Relaxed surfaces of Cs3VTe4 (Pnma)

Miller indices refer to the conventional cell with roughly a = 10.6 Å, b = 12.3 Å, c = 10.6 Å. A slab's termination, or an adsorbate's site, needn't be the most stable one. Unless it was free, the lattice is the bulk crystal's, which may come from another functional.

A (110) slab (24 Cs, 32 Te and 8 V atoms), relaxed in PBEsol:
64
Lattice="10.6145 0 0 0 16.1835 0 0 0 32.4119" pbc="T T F"
Te 6.167 4.362 8.291
Te 3.575 13.737 8.923
Cs 3.347 2.261 9.546
Cs 9.438 5.64 9.634
Te 2.765 6.094 9.666
Te 7.515 14.586 9.786
Te 6.357 8.058 9.854
V 5.221 5.866 10.013
Cs 3.081 9.907 10.07
Cs 8.51 11.044 10.183
V 5.256 14.074 10.683
Cs 7.432 1.909 10.803
Cs 0.785 14.98 11.227
Te 0.454 2.561 12.014
Te 5.474 11.966 11.987
Te 9.993 8.158 12.161
Te 4.489 15.951 12.181
Te 5.675 4.879 12.277
Cs 2.186 5.799 13.367
Te 10.179 11.98 13.479
Cs 6.42 8.756 13.635
Te 2.757 9.517 13.873
V 0.287 9.64 13.935
Cs 7.401 14.441 14.151
V 10.337 1.888 14.317
Te 7.871 1.985 14.387
Cs 3.072 13.194 14.411
Cs 8.429 5.639 14.851
Te 0.391 15.763 14.926
Cs 4.222 2.329 15.031
Te 0.664 3.428 16.025
Te 10.091 8.863 16.153
Te 4.784 6.021 16.258
Te 5.971 11.456 16.387
Cs 9.529 12.554 17.381
Te 5.698 15.304 17.486
Cs 3.122 9.245 17.561
Cs 8.379 1.69 18.001
Te 2.563 12.899 18.025
V 5.03 12.995 18.095
Cs 2.094 0.442 18.261
V 5.594 5.244 18.477
Te 8.064 5.367 18.539
Cs 1.113 6.128 18.777
Te 4.871 2.904 18.933
Cs 7.494 9.085 19.045
Te 0.368 10.005 20.135
Te 9.796 15.116 20.231
Te 4.686 6.726 20.251
Te 0.167 2.917 20.425
Te 5.761 12.323 20.398
Cs 6.092 16.087 21.184
Cs 2.125 12.975 21.609
V 10.563 0.81 21.729
Cs 3.203 3.84 22.229
Cs 8.388 4.976 22.342
V 10.528 9.018 22.399
Te 2.207 0.297 22.626
Te 1.05 6.826 22.558
Te 8.072 8.79 22.746
Cs 4.131 9.243 22.778
Cs 8.654 12.622 22.866
Te 8.883 1.147 23.489
Te 0.86 10.522 24.121

A (110) slab (36 Cs, 48 Te and 12 V atoms), relaxed in PBEsol:
96
Lattice="10.6145 0 0 0 16.1835 0 0 0 40.416" pbc="T T F"
Te 6.147 4.323 8.34
Te 3.545 13.834 8.904
Cs 3.297 2.253 9.555
Cs 9.429 5.659 9.564
Te 2.747 6.105 9.665
Te 6.349 8.066 9.792
Te 7.487 14.663 9.794
V 5.203 5.883 10.013
Cs 3.082 9.941 9.978
Cs 8.473 11.096 10.133
V 5.225 14.134 10.673
Cs 7.394 1.952 10.953
Cs 0.756 15.017 11.256
Te 5.441 12.008 11.94
Te 0.406 2.583 12.104
Te 9.992 8.192 12.068
Te 4.449 15.982 12.205
Te 5.652 4.961 12.306
Cs 2.15 5.831 13.374
Te 10.155 12.002 13.428
Cs 6.436 8.79 13.568
Te 2.764 9.554 13.751
V 0.297 9.664 13.842
Cs 7.379 14.475 14.15
V 10.332 1.895 14.416
Cs 3.046 13.202 14.392
Te 7.875 1.998 14.578
Cs 8.485 5.655 14.792
Cs 4.23 2.369 15.029
Te 0.378 15.761 14.98
Te 0.704 3.432 16.108
Te 10.153 8.851 16.064
Te 4.819 6.06 16.154
Te 5.98 11.529 16.252
Cs 9.564 12.544 17.313
Cs 3.139 9.238 17.452
Te 5.795 15.355 17.549
Te 2.595 12.933 18.021
V 5.077 13.025 18.031
Cs 2.177 0.435 18.238
Cs 8.507 1.735 18.249
V 5.585 5.32 18.393
Te 8.062 5.418 18.463
Cs 7.515 9.118 18.788
Te 4.888 2.987 18.879
Cs 1.081 5.855 19.053
Te 4.651 6.846 20.134
Te 0.546 9.545 20.165
Te 5.853 12.243 20.251
Te 9.959 14.941 20.282
Cs 6.388 15.933 21.363
Te 10.195 2.617 21.537
Cs 2.208 12.67 21.628
Te 2.755 0.186 21.953
V 0.278 0.284 22.023
Cs 3.199 3.869 22.167
Cs 7.484 5.169 22.178
V 10.384 8.763 22.385
Te 7.902 8.855 22.395
Te 0.488 6.433 22.867
Cs 8.447 12.549 22.964
Cs 4.257 9.244 23.103
Te 0.672 10.259 24.164
Te 6.012 2.173 24.308
Te 10.126 15.728 24.262
Te 4.846 12.937 24.352
Cs 9.537 3.235 25.387
Te 5.686 6.027 25.436
Cs 3.178 16.133 25.624
Te 2.568 3.607 25.838
V 5.025 3.709 26
Cs 8.353 8.586 26.024
Cs 2.072 7.312 26.266
V 5.604 12.124 26.574
Te 8.071 12.234 26.665
Cs 1.129 12.998 26.848
Te 4.848 9.785 26.988
Cs 7.457 15.956 27.042
Te 0.345 0.643 28.11
Te 9.757 5.805 28.211
Te 5.713 3.021 28.312
Te 4.685 13.596 28.348
Te 0.134 9.78 28.476
Cs 6.064 6.771 29.16
Cs 2.087 3.652 29.463
V 10.532 7.653 29.743
Cs 3.166 10.692 30.283
Cs 8.389 11.846 30.438
V 10.51 15.905 30.403
Te 2.18 7.125 30.622
Te 1.042 13.722 30.624
Te 8.054 15.683 30.751
Cs 8.605 3.351 30.861
Cs 4.122 16.128 30.852
Te 8.852 7.954 31.512
Te 0.839 1.282 32.076

A (111) slab (24 Cs, 32 Te and 8 V atoms), relaxed in PBEsol with the first 22 atoms held:
64
Lattice="14.9798 0 0 -7.4586 14.3622 0 0 0 29.0723" pbc="T T F"
Te 4.169 2.251 12.501
Te 3.35 9.299 12.718
Te 6.546 11.738 12.67
Te 0.21 1.793 13.25
Cs 4.899 5.975 13.216
Cs 9.277 8.992 13.221
Te -1.599 11.398 13.226
Cs -4.961 13.185 13.168
Te 10.673 1.739 13.339
Cs -1.943 4.804 13.264
Cs 0.292 8.215 14.492
Cs 7.104 0.98 14.581
Te -3.277 7.456 15.734
Cs 9.339 4.391 15.808
Te 7.186 7.402 15.822
Te 1.536 12.159 15.846
Cs 13.098 0.203 15.851
Cs 2.497 3.22 15.856
Cs 4.899 10.372 15.904
Te 8.371 11.819 16.403
Te -3.412 14.258 16.355
Te 3.227 6.944 16.571
Cs -0.538 4.919 8.799
Te -0.406 11.336 9.344
Te 1.584 1.963 9.4
Te 4.307 11.318 9.367
Cs 10.053 7.163 9.519
Cs 1.887 8.511 9.507
Cs -2.785 14.148 9.563
Te 11.258 3.569 9.717
Cs 5.698 4.399 9.785
Te -4.278 10.793 10.228
Cs 13.183 0.283 10.444
Te 7.868 1.482 10.466
Te 6.542 8.134 10.538
V -1.956 10.338 10.985
Te -1.57 7.857 11.062
V 5.235 10.125 11.308
V 9.586 2.95 11.45
V 1.874 2.82 11.715
Te 1.588 5.3 11.761
Cs 1.846 12.669 12.035
Te 8.511 5.048 12.26
Te -1.115 4.147 16.812
Cs -1.909 10.889 17.037
Te 5.808 3.895 17.311
V 5.522 6.375 17.357
V -2.19 6.245 17.623
V -5.298 13.432 17.764
Te 8.966 1.338 18.01
V 1.893 13.219 18.087
Te 0.854 1.061 18.534
Te -0.472 7.713 18.607
Cs 9.193 8.912 18.629
Te 4.215 12.764 18.844
Cs 1.698 4.796 19.288
Te 11.117 5.626 19.355
Cs 2.722 9.409 19.509
Cs 5.509 0.684 19.565
Cs 12.323 2.032 19.553
Te 5.812 7.232 19.673
Te -4.37 12.239 19.706
Te 0.343 12.221 19.728
Cs 7.934 4.276 20.274

A (011) slab (24 Cs, 32 Te and 8 V atoms), relaxed in PBEsol:
64
Lattice="10.5701 0 0 0 16.2124 0 0 0 31.8058" pbc="T T F"
Te 6.967 2.499 8.348
Te 8.888 10.605 8.348
Cs 3.889 4.304 9.419
Cs 1.397 12.411 9.419
Te 10.519 4.028 9.502
Te 5.336 12.134 9.502
Cs 0.214 0.309 9.875
Cs 5.071 8.415 9.875
V 8.206 3.454 10.237
V 7.649 11.56 10.237
Cs 9.995 7.642 10.414
Cs 5.86 15.748 10.414
Te 7.05 5.462 11.168
Te 8.805 13.568 11.168
Te 3.066 1.736 11.746
Te 2.219 9.842 11.746
Te 8.293 1.751 12.064
Te 7.562 9.857 12.064
Te 3.545 6.217 12.84
Te 1.741 14.323 12.84
Cs 0.467 3.989 13.258
Cs 4.818 12.095 13.258
V 2.953 0.122 13.629
V 2.332 8.228 13.629
Cs 5.655 3.328 14.053
Cs 10.2 11.434 14.053
Te 0.02 7.613 14.321
Te 5.265 15.719 14.321
Cs 6.802 7.369 14.68
Cs 9.053 15.475 14.68
Te 1.8 1.196 15.542
Te 3.485 9.302 15.542
Te 8.77 3.431 16.264
Te 7.085 11.537 16.264
Cs 1.517 5.364 17.126
Cs 3.768 13.471 17.126
Te 5.305 5.12 17.485
Te 10.55 13.226 17.485
Cs 4.915 1.299 17.753
Cs 0.37 9.406 17.753
V 7.617 4.505 18.177
V 8.238 12.612 18.177
Cs 10.103 0.639 18.548
Cs 5.752 8.745 18.548
Te 8.83 6.516 18.966
Te 7.026 14.622 18.966
Te 2.277 2.876 19.742
Te 3.008 10.982 19.742
Te 7.504 2.891 20.06
Te 8.351 10.998 20.06
Te 1.765 7.271 20.637
Te 3.52 15.378 20.637
Cs 4.71 5.092 21.391
Cs 0.575 13.198 21.391
V 2.364 1.173 21.568
V 2.921 9.28 21.568
Cs 10.356 4.318 21.931
Cs 5.499 12.425 21.931
Te 0.051 0.599 22.304
Te 5.234 8.705 22.304
Cs 6.682 0.323 22.387
Cs 9.174 8.429 22.387
Te 3.603 2.128 23.458
Te 1.682 10.234 23.458

A (010) slab (12 Cs, 16 Te and 4 V atoms), relaxed in PBEsol:
32
Lattice="10.5701 0 0 0 10.6145 0 0 0 27.661" pbc="T T F"
Cs 5.676 2.222 8.277
Cs 0.391 3.085 8.277
Te 7.1 5.696 8.688
Te 1.815 10.226 8.688
Cs 3.827 6.599 10.625
Cs 9.112 9.323 10.625
V 2.967 0.362 10.735
V 8.252 4.945 10.735
Te 8.348 2.439 10.756
Te 3.063 2.868 10.756
Te 0.013 5.845 10.769
Te 5.298 10.077 10.769
Te 7.059 5.724 12.766
Te 1.774 10.197 12.766
Cs 5.717 2.169 13.385
Cs 0.432 3.138 13.385
Cs 10.138 7.476 14.276
Cs 4.853 8.446 14.276
Te 8.796 0.417 14.895
Te 3.511 4.89 14.895
Te 5.272 0.538 16.892
Te 10.557 4.77 16.892
V 2.318 5.67 16.926
Te 7.507 7.746 16.905
Te 2.222 8.175 16.905
V 7.603 10.252 16.926
Cs 1.458 1.291 17.036
Cs 6.743 4.016 17.036
Te 8.755 0.388 18.973
Te 3.47 4.919 18.973
Cs 10.179 7.529 19.384
Cs 4.894 8.393 19.384

A (101) slab (24 Cs, 32 Te and 8 V atoms), relaxed in PBEsol:
64
Lattice="12.2546 0 0 0 14.9798 0 0 0 32.0218" pbc="T T F"
Cs 9.191 9.545 8.464
Te 9.191 3.994 8.6
Te 7.119 13.377 9.491
Te 11.263 13.377 9.491
Te 7.174 6.992 10.305
Te 11.208 6.992 10.305
V 9.191 5.565 10.468
Cs 6.748 2.109 10.758
Cs 11.634 2.109 10.758
Cs 0.445 10.224 10.814
Cs 5.683 10.224 10.814
V 9.191 13.149 10.839
Cs 3.064 14.696 10.897
Te 3.064 3.373 11.649
Te 3.064 7.848 11.91
Te 9.191 10.902 11.95
Te 9.191 14.892 12.585
Te 9.191 4.326 12.671
Te 3.064 11.806 12.944
Cs 0.476 5.652 13.405
Cs 5.651 5.652 13.405
V 3.064 9.436 13.799
V 3.064 2.365 13.93
Cs 9.191 7.866 14.135
Te 1.01 0.987 14.199
Te 5.117 0.987 14.199
Cs 6.664 12.581 14.273
Cs 11.718 12.581 14.273
Te 0.986 9.112 15.109
Te 5.141 9.112 15.109
Cs 9.191 1.918 15.595
Te 3.064 4.157 15.638
Te 9.191 10.948 16.384
Cs 3.064 13.187 16.427
Te 7.113 5.993 16.912
Te 11.269 5.993 16.912
Cs 0.536 2.524 17.748
Cs 5.591 2.524 17.748
Te 7.137 14.118 17.823
Te 11.245 14.118 17.823
Cs 3.064 7.239 17.887
V 9.191 12.74 18.092
V 9.191 5.669 18.223
Cs 6.604 9.453 18.617
Cs 11.778 9.453 18.617
Te 9.191 3.299 19.078
Te 3.064 0.214 19.437
Te 3.064 10.779 19.351
Te 3.064 4.204 20.072
Te 9.191 7.258 20.112
Te 9.191 11.733 20.373
Cs 9.191 0.409 21.125
V 3.064 1.956 21.183
Cs 6.572 4.881 21.208
Cs 11.81 4.881 21.208
Cs 0.621 12.996 21.264
Cs 5.506 12.996 21.264
V 3.064 9.541 21.554
Te 1.046 8.113 21.717
Te 5.081 8.113 21.717
Te 0.992 1.728 22.53
Te 5.135 1.728 22.53
Te 3.064 11.111 23.422
Cs 3.064 5.56 23.558

A (001) slab (12 Cs, 16 Te and 4 V atoms), relaxed in PBEsol:
32
Lattice="10.5701 0 0 0 12.2546 0 0 0 27.1449" pbc="T T F"
Te 3.212 9.191 8.114
Cs 5.536 6.427 8.905
Cs 5.536 11.954 8.905
Cs 1.226 3.064 9.992
Te 5.158 3.064 10.385
Te 8.671 0.989 10.461
Te 8.671 5.138 10.461
V 3.11 9.191 10.575
V 7.523 3.064 11.207
Te 1.941 7.125 11.301
Te 1.941 11.257 11.301
Te 5.449 9.191 11.563
Cs 9.288 9.191 11.866
Cs 4.889 0.432 13.183
Cs 4.889 5.695 13.183
Te 2.253 3.064 13.462
Te 7.538 3.064 13.683
Cs 10.174 0.432 13.962
Cs 10.174 5.695 13.962
Cs 4.003 9.191 15.279
Te 0.164 9.191 15.582
Te 7.226 7.125 15.844
Te 7.226 11.257 15.844
V 2.238 3.064 15.938
V 8.395 9.191 16.57
Te 3.386 0.989 16.684
Te 3.386 5.138 16.684
Te 10.443 3.064 16.76
Cs 6.511 3.064 17.153
Cs 0.251 6.427 18.24
Cs 0.251 11.954 18.24
Te 8.497 9.191 19.031

A (210) slab (36 Cs, 48 Te and 12 V atoms), relaxed in PBEsol with the first 40 atoms held:
96
Lattice="10.6145 0 0 0 26.6914 0 0 0 31.766" pbc="T T F"
Te 0.462 9.583 13.043
Te 4.845 22.929 13.043
Cs 3.155 3.557 13.227
Cs 2.152 16.903 13.227
Cs 7.459 4.815 13.686
Cs 8.462 18.161 13.686
Te 5.769 12.135 13.87
Te 10.152 25.48 13.87
Te 6.003 1.385 14.698
Te 0.462 5.807 14.671
Te 9.919 14.731 14.698
Te 4.845 19.153 14.671
V 10.358 8.165 14.947
V 5.564 21.511 14.947
Te 7.886 8.22 15.074
Te 8.036 21.566 15.074
Cs 2.152 12.17 15.268
Cs 3.155 25.516 15.268
Cs 4.252 8.491 15.702
Cs 1.055 21.837 15.702
Cs 9.559 1.974 16.064
Cs 6.362 15.32 16.064
Cs 8.462 11.64 16.498
Cs 7.459 24.986 16.498
Te 2.578 2.245 16.692
Te 2.729 15.591 16.692
V 5.051 2.3 16.819
V 0.256 15.645 16.819
Te 5.769 4.658 17.095
Te 0.696 9.08 17.068
Te 10.152 18.003 17.095
Te 4.611 22.426 17.068
Te 4.845 11.676 17.896
Te 0.462 25.022 17.896
Cs 2.152 5.65 18.08
Cs 3.155 18.996 18.08
Cs 8.462 6.908 18.539
Cs 7.459 20.254 18.539
Te 5.769 0.882 18.723
Te 10.152 14.227 18.723
Te 4.177 6.828 8.413
Te 1.13 20.174 8.413
Cs 8.7 2.895 8.867
Cs 7.222 16.241 8.867
Te 6.128 12.668 9.846
Te 9.793 26.014 9.846
Te 7.977 6.373 9.911
Te 7.945 19.719 9.911
V 5.545 5.896 10.211
V 10.377 19.242 10.211
Te 5.311 3.426 10.288
Te 10.611 16.771 10.288
Cs 3.447 9.996 10.427
Cs 1.86 23.342 10.427
Cs 1.076 6.298 10.955
Cs 4.231 19.644 10.955
Cs 9.47 13.341 11.472
Cs 6.452 26.687 11.472
Te 2.694 0.108 11.711
Cs 7.482 9.54 11.685
Te 2.613 13.454 11.711
Cs 8.439 22.885 11.685
V 0.236 0.202 11.929
V 5.071 13.548 11.929
Te 10.154 2.569 12.276
Te 4.684 6.952 12.34
Te 5.768 15.915 12.276
Te 0.623 20.297 12.34
Te 9.991 3.513 19.426
Te 5.93 16.859 19.426
Te 4.847 7.896 19.49
Te 0.46 21.242 19.49
V 5.543 10.263 19.837
V 10.378 23.608 19.837
Cs 2.175 0.925 20.081
Te 8.001 10.357 20.055
Cs 3.132 14.271 20.081
Te 7.92 23.702 20.055
Cs 1.144 10.469 20.294
Cs 4.163 23.815 20.294
Cs 6.384 4.167 20.811
Cs 9.538 17.513 20.811
Cs 8.755 0.468 21.339
Cs 7.167 13.814 21.339
Te 0.003 7.039 21.478
Te 5.304 20.385 21.478
V 0.238 4.569 21.555
V 5.069 17.915 21.555
Te 2.67 4.092 21.855
Te 4.486 11.142 21.92
Te 2.637 17.437 21.855
Te 0.821 24.488 21.92
Cs 3.393 7.569 22.898
Cs 1.915 20.915 22.898
Te 9.484 3.637 23.353
Te 6.438 16.983 23.353

A (011) slab (24 Cs, 32 Te and 8 V atoms), relaxed in PBEsol with the first 32 atoms held:
64
Lattice="10.5701 0 0 0 16.2124 0 0 0 32.5402" pbc="T T F"
Te 8.813 3.378 12.569
Te 7.043 11.484 12.569
Cs 1.518 5.32 13.467
Cs 3.767 13.426 13.467
Te 5.316 5.085 13.738
Te 10.539 13.191 13.738
Cs 4.825 1.273 14.204
Cs 0.46 9.379 14.204
V 7.625 4.462 14.458
V 8.23 12.568 14.458
Cs 10.111 0.616 14.962
Cs 5.745 8.722 14.962
Te 8.813 6.486 15.261
Te 7.043 14.592 15.261
Te 2.202 2.941 16.213
Te 3.083 11.047 16.213
Te 7.487 2.843 16.327
Te 8.368 10.949 16.327
Te 1.758 7.404 17.279
Te 3.527 15.51 17.279
Cs 4.825 5.168 17.578
Cs 0.46 13.274 17.578
V 2.34 1.322 18.082
V 2.945 9.429 18.082
Cs 10.111 4.511 18.336
Cs 5.745 12.618 18.336
Te 0.031 0.699 18.802
Te 5.254 8.805 18.802
Cs 6.803 0.464 19.074
Cs 9.052 8.57 19.074
Te 3.527 2.406 19.971
Te 1.758 10.512 19.971
Te 3.018 1.439 8.127
Te 2.268 9.545 8.127
Cs 0.729 4.088 9.399
Cs 4.556 12.194 9.399
Te 3.715 6.222 9.853
Te 1.57 14.328 9.853
V 2.929 0.15 10.194
V 2.356 8.257 10.194
Cs 5.557 3.172 10.436
Cs 10.298 11.278 10.436
Te 0.018 7.581 10.849
Te 5.267 15.687 10.849
Cs 6.835 7.643 11.348
Cs 9.02 15.749 11.348
Te 1.857 1.566 11.972
Te 3.428 9.672 11.972
Te 7.142 4.218 20.568
Te 8.714 12.324 20.568
Cs 3.735 6.247 21.192
Cs 1.55 14.353 21.192
Te 10.552 6.309 21.691
Te 5.303 14.416 21.691
Cs 0.272 2.612 22.105
Cs 5.013 10.718 22.105
V 8.215 5.634 22.346
V 7.641 13.74 22.346
Te 6.855 7.668 22.687
Te 9 15.775 22.687
Cs 6.014 1.696 23.141
Cs 9.841 9.802 23.141
Te 8.303 4.345 24.413
Te 7.553 12.451 24.413
